Relaxed surfaces of La2HfO5 (Pnma)

Miller indices refer to the conventional cell with roughly a = 11.3 Å, b = 4.0 Å, c = 11.9 Å. A slab's termination, or an adsorbate's site, needn't be the most stable one. Unless it was free, the lattice is the bulk crystal's, which may come from another functional.

A (210) slab (16 Hf, 32 La and 80 O atoms), relaxed in r2SCAN:
128
Lattice="11.8963 0 0 0 13.6822 0 0 0 27.1041" pbc="T T F"
O 3.056 1.827 7.715
O 2.892 8.668 7.715
O 11.437 1.529 7.953
O 7.308 1.693 7.992
O 6.407 8.37 7.953
O 10.536 8.534 7.992
O 8.005 5.056 8.119
O 9.84 11.897 8.119
O 1.201 5.17 8.284
O 4.747 12.011 8.284
Hf 1.397 1.153 8.502
Hf 4.552 7.994 8.502
La 9.243 0.427 8.726
La 5.253 0.64 8.694
La 3.243 4.098 8.713
La 8.602 7.268 8.726
La 0.695 7.482 8.694
La 2.705 10.939 8.713
La 11.158 3.95 8.894
La 6.686 10.791 8.894
Hf 7.391 3.458 9.004
Hf 10.454 10.299 9.004
O 5.369 3.103 9.345
O 0.579 9.944 9.345
O 4.067 6.349 9.43
O 1.882 13.19 9.43
O 9.196 2.733 9.607
O 10.668 6.19 9.637
O 8.649 9.574 9.607
O 7.176 13.032 9.637
O 1.388 2.632 9.779
O 4.561 9.474 9.779
O 9.935 0.406 11.135
O 4.738 0.636 11.07
O 7.312 4.021 11.053
O 3.159 4.116 11.079
O 7.91 7.247 11.135
O 1.21 7.477 11.07
O 10.532 10.862 11.053
O 2.789 10.958 11.079
O 11.366 3.8 11.274
O 6.479 10.641 11.274
Hf 1.401 3.373 11.716
Hf 4.547 10.214 11.716
La 3.324 6.431 11.845
La 2.624 13.272 11.845
La 5.226 2.924 11.864
La 0.722 9.766 11.864
La 9.237 2.674 12.002
La 11.129 6.211 12.012
La 8.607 9.515 12.002
La 6.716 13.052 12.012
Hf 7.368 5.73 12.212
Hf 10.477 12.571 12.212
O 5.401 5.331 12.555
O 0.548 12.172 12.555
O 7.161 1.644 12.801
O 1.874 1.822 12.751
O 9.132 4.981 12.821
O 10.684 8.485 12.801
O 4.074 8.663 12.751
O 8.712 11.822 12.821
O 1.359 5.034 12.901
O 4.589 11.875 12.901
O 7.307 6.356 14.204
O 10.537 13.197 14.204
O 4.735 2.906 14.303
O 3.184 6.409 14.283
O 1.213 9.747 14.303
O 2.764 13.25 14.283
O 10.022 2.728 14.353
O 7.823 9.569 14.353
O 11.349 6.059 14.549
O 6.496 12.9 14.549
Hf 1.42 5.66 14.892
Hf 4.529 12.501 14.892
La 2.659 1.876 15.103
La 5.18 5.179 15.092
La 3.289 8.717 15.103
La 0.768 12.02 15.092
La 6.671 1.625 15.241
La 11.174 8.466 15.241
La 9.272 4.959 15.259
La 8.572 11.8 15.259
Hf 10.495 1.176 15.388
Hf 7.349 8.017 15.388
O 0.531 0.749 15.83
O 5.417 7.59 15.83
O 8.737 0.433 16.025
O 7.158 3.913 16.034
O 1.962 4.144 15.969
O 9.108 7.274 16.025
O 10.686 10.755 16.034
O 3.986 10.985 15.969
O 4.584 0.529 16.051
O 1.364 7.37 16.051
O 10.509 1.917 17.325
O 7.336 8.758 17.325
O 2.701 1.816 17.497
O 4.72 5.2 17.467
O 3.247 8.657 17.497
O 1.228 12.041 17.467
O 10.015 5.041 17.675
O 7.83 11.882 17.675
O 6.527 1.446 17.759
O 11.317 8.288 17.759
Hf 4.506 1.091 18.1
Hf 1.443 7.932 18.1
La 0.738 0.599 18.21
La 5.21 7.44 18.21
La 8.653 0.452 18.391
La 6.644 3.909 18.41
La 2.654 4.122 18.378
La 9.191 7.293 18.391
La 11.201 10.75 18.41
La 3.295 10.963 18.378
Hf 10.5 3.396 18.602
Hf 7.345 10.237 18.602
O 7.149 6.22 18.821
O 10.695 13.061 18.821
O 2.056 6.334 18.985
O 3.892 13.175 18.985
O 4.588 2.856 19.112
O 1.36 9.698 19.112
O 0.459 3.02 19.151
O 5.489 9.861 19.151
O 8.84 2.722 19.389
O 9.004 9.563 19.389

A (001) slab (8 Hf, 16 La and 40 O atoms), relaxed in r2SCAN with the first 24 atoms held:
64
Lattice="7.8895 0 0 0 11.1785 0 0 0 27.5363" pbc="T T F"
La 0.986 7.068 11.802
La 4.931 7.068 11.802
O 2.959 8.603 12.003
O 6.903 8.603 12.003
O 0.986 2.576 13.099
O 4.931 2.576 13.099
La 2.959 4.11 13.3
La 6.903 4.11 13.3
O 0.986 5.552 13.768
O 4.931 5.552 13.768
O 0.986 8.543 13.91
O 4.931 8.543 13.91
Hf 2.959 9.178 13.952
Hf 6.903 9.178 13.952
O 2.959 11.047 14.45
O 6.903 11.047 14.45
La 0.986 1.232 15.182
La 4.931 1.232 15.182
O 2.959 2.648 15.32
O 6.903 2.648 15.32
O 2.959 8.237 15.73
O 6.903 8.237 15.73
La 0.986 6.821 15.868
La 4.931 6.821 15.868
O 6.903 6.578 7.637
O 2.959 8.058 7.849
O 6.903 9.02 8.082
Hf 0.764 7.692 8.195
Hf 5.153 7.692 8.195
La 6.903 4.678 9.288
O 1.074 6.126 9.287
O 4.843 6.126 9.287
O 0.972 3.272 9.428
O 4.945 3.272 9.428
La 2.959 4.588 9.467
O 0.957 8.72 9.856
O 4.96 8.72 9.856
La 2.959 9.937 10.077
La 6.903 10.123 10.133
O 1.083 0.245 10.59
O 4.834 0.245 10.59
Hf 0.993 2.136 11.077
Hf 4.924 2.136 11.077
O 6.903 2.597 11.196
O 2.959 2.778 11.192
O 6.903 5.645 11.421
O 2.959 5.669 11.497
O 2.959 5.487 16.525
O 6.903 5.408 16.627
Hf 2.959 3.639 17.049
O 1.006 3.007 17.123
O 4.912 3.007 17.123
Hf 6.903 3.531 17.116
O 0.885 0.062 17.324
O 5.032 0.062 17.324
La 6.903 9.465 17.654
O 0.96 8.289 17.844
O 4.957 8.289 17.844
La 2.959 9.522 17.841
O 6.903 2.55 18.963
O 2.959 2.923 18.967
La 1.151 1.495 19.079
La 4.766 1.495 19.079
O 2.959 0.074 19.517

A (101) slab (8 Hf, 16 La and 40 O atoms), relaxed in r2SCAN with the first 32 atoms held:
64
Lattice="3.9448 0 0 0 16.3242 0 0 0 31.9994" pbc="T T F"
O 0.986 0.205 12.174
La 0.986 14.055 12.492
O 0.986 11.584 12.733
O 2.959 3.473 12.787
O 0.986 7.348 13.149
La 2.959 1.074 13.3
La 0.986 4.802 13.517
Hf 2.959 7.814 13.582
O 2.959 14.96 13.747
O 2.959 5.999 14.498
O 2.959 9.456 14.604
O 0.986 1.474 14.795
O 0.986 13.529 15.01
La 0.986 10.923 15.096
Hf 2.959 13.933 15.502
O 0.986 4.331 15.966
O 2.959 11.993 16.033
Hf 0.986 2.391 16.498
La 2.959 5.401 16.903
O 2.959 2.795 16.989
O 2.959 14.85 17.204
O 0.986 6.868 17.396
O 0.986 10.325 17.501
O 0.986 1.364 18.252
Hf 0.986 8.51 18.417
La 2.959 11.522 18.482
La 0.986 15.251 18.699
O 2.959 8.976 18.851
O 0.986 12.851 19.212
O 2.959 4.74 19.266
La 2.959 2.269 19.508
O 2.959 16.119 19.825
O 2.959 10.708 7.592
Hf 0.986 11.001 8.091
O 0.986 12.913 8.279
La 2.959 14.253 8.933
O 0.986 15.633 9.131
O 0.986 2.799 9.532
O 2.959 6.395 9.598
O 0.986 10.401 9.91
Hf 0.986 0.969 10.258
La 2.959 4.055 10.311
La 0.986 7.288 10.453
O 2.959 1.211 10.688
O 2.959 13.427 11.022
O 0.986 5.154 11.245
La 2.959 10.849 11.467
O 2.959 8.576 11.68
O 0.986 7.748 20.319
La 0.986 5.476 20.532
O 2.959 11.171 20.754
O 0.986 2.897 20.977
O 0.986 15.114 21.312
La 2.959 9.036 21.546
La 0.986 12.269 21.689
Hf 2.959 15.356 21.741
O 2.959 5.923 22.089
O 0.986 9.929 22.401
O 2.959 13.526 22.467
O 2.959 0.691 22.868
La 0.986 2.071 23.066
O 2.959 3.411 23.72
Hf 2.959 5.323 23.908
O 0.986 5.616 24.408

A (110) slab (12 Hf, 24 La and 60 O atoms), relaxed in r2SCAN:
96
Lattice="11.8541 0 0 0 11.8963 0 0 0 26.8244" pbc="T T F"
O 7.526 1.224 8.07
O 7.367 7.587 8.133
La 8.765 3.22 8.395
O 9.834 5.42 8.452
La 8.964 11.262 8.479
O 4.124 2.918 8.601
Hf 9.177 7.289 8.633
O 10.082 9.044 8.552
O 10.244 1.409 8.844
O 4.389 6.392 8.802
O 4.312 10.57 8.85
La 5.527 0.729 9.207
Hf 5.001 4.552 9.196
La 5.644 8.607 9.262
O 6.837 4.011 9.622
O 7.077 10.682 9.714
O 1.094 10.107 9.917
La 2.218 2.678 10.186
O 1.122 4.709 10.155
La 2.442 6.641 10.341
Hf 2.912 10.524 10.323
O 3.391 0.621 10.556
O 9.426 3.222 10.614
O 9.372 7.254 10.597
O 3.697 8.67 10.701
O 9.781 11.351 10.672
Hf 10.336 1.418 10.86
O 3.987 4.54 10.86
La 11.061 9.245 10.946
La 10.841 5.205 11.029
O 6.207 1.207 11.502
O 0.246 1.912 11.491
O 0.373 7.182 11.551
O 6.359 7.916 11.578
La 7.398 3.327 12.016
La 7.686 11.135 12.063
Hf 8.099 7.36 12.239
O 8.609 5.401 12.417
O 2.962 10.575 12.428
O 9.057 1.371 12.522
O 2.851 2.781 12.482
O 9.032 9.11 12.502
O 3.201 6.484 12.587
La 4.251 0.764 12.92
Hf 3.723 4.538 12.918
La 4.466 8.623 13.015
O 11.654 9.959 13.291
O 11.418 4.756 13.37
O 5.47 4.01 13.533
O 5.707 10.704 13.454
La 0.805 2.675 13.81
La 1.02 6.712 13.905
Hf 1.547 10.486 13.906
O 2.069 0.536 14.238
O 8.092 3.162 14.322
O 8.068 7.319 14.303
O 2.42 8.729 14.342
O 2.309 4.627 14.396
O 8.516 11.349 14.408
Hf 9.026 1.412 14.585
La 9.439 5.187 14.762
La 9.726 9.275 14.808
O 10.766 1.968 15.246
O 4.897 1.234 15.274
O 10.918 7.155 15.322
O 5.024 7.86 15.334
La 6.284 11.154 15.795
La 6.064 3.297 15.878
Hf 6.789 7.366 15.964
O 1.283 10.488 15.964
O 1.574 2.722 16.124
O 7.752 1.306 16.227
O 7.344 5.403 16.152
O 7.699 9.171 16.21
O 1.88 6.569 16.268
La 2.828 0.693 16.484
Hf 2.358 4.576 16.501
La 3.053 8.626 16.638
O 4.148 10.657 16.669
O 4.176 4.158 16.907
O 10.048 4.733 17.11
O 10.288 9.959 17.202
La 11.481 2.659 17.562
La 11.598 6.678 17.618
Hf 0.27 10.5 17.629
O 0.882 0.444 18.022
O 0.958 4.622 17.974
O 6.881 7.358 17.98
Hf 7.948 1.341 18.191
O 1.147 8.866 18.224
O 7.042 3.096 18.272
La 8.161 5.314 18.345
La 8.36 9.169 18.43
O 7.291 11.368 18.372
O 9.758 1.638 18.692
O 9.599 7.173 18.754
